Relaxed crystal structures

Ho2O2Se (P-3m1), relaxed in HSE06:
{"group": "P-3m1", "cell": {"a": 3.799, "c": 6.758}, "sites": [["Ho", "2d", "1/3", "2/3", 0.2919], ["O", "2d", "1/3", "2/3", 0.6253], ["Se", "1a", 0, 0, 0]]}

PbHo2O2 (I4/mmm), relaxed in HSE06:
{"group": "I4/mmm", "cell": {"a": 3.783, "c": 14.188}, "sites": [["Pb", "2a", 0, 0, 0], ["Ho", "4e", 0, 0, 0.3281], ["O", "4d", 0, 0.5, 0.25]]}

PbHo2O2 (Cmcm), relaxed in HSE06:
{"group": "Cmcm", "cell": {"a": 14.223, "b": 5.366, "c": 5.345}, "sites": [["Pb", "4c", 0, 0.2189, 0.25], ["Ho", "8g", 0.3276, 0.2536, 0.25], ["O", "8e", 0.2516, 0, 0]]}

Ho2SiI2 (R-3m), relaxed in HSE06:
{"group": "R-3m", "cell": {"a": 4.198, "c": 34.231}, "sites": [["Ho", "6c", 0, 0, 0.378], ["Si", "3a", 0, 0, 0], ["I", "6c", 0, 0, 0.2304]]}

Ho2SeS2 (Fddd), relaxed in HSE06:
{"group": "Fddd", "origin": 2, "cell": {"a": 11.42, "b": 7.888, "c": 23.574}, "sites": [["Ho", "16g", 0.125, 0.125, 0.0387], ["Ho", "16g", 0.125, 0.125, 0.3799], ["Se", "16f", 0.125, 0.3768, 0.125], ["S", "32h", 0.3615, 0.1386, 0.0461]]}

Ho2TeSe2 (Immm), relaxed in HSE06:
{"group": "Immm", "cell": {"a": 4.21, "b": 5.606, "c": 13.392}, "sites": [["Ho", "4i", 0, 0, 0.1648], ["Te", "2b", 0, 0.5, 0.5], ["Se", "4j", 0.5, 0, 0.3061]]}

Ho2TeSe2 (Fddd), relaxed in HSE06:
{"group": "Fddd", "origin": 2, "cell": {"a": 12.131, "b": 8.218, "c": 24.597}, "sites": [["Ho", "16g", 0.125, 0.125, 0.038], ["Ho", "16g", 0.125, 0.125, 0.3787], ["Te", "16f", 0.125, 0.3906, 0.125], ["Se", "32h", 0.3597, 0.135, 0.0453]]}

Ho2GeCl2 (P-3m1), relaxed in HSE06:
{"group": "P-3m1", "cell": {"a": 4.06, "c": 10.022}, "sites": [["Ho", "2d", "1/3", "2/3", 0.1588], ["Ge", "1a", 0, 0, 0], ["Cl", "2d", "1/3", "2/3", 0.6865]]}
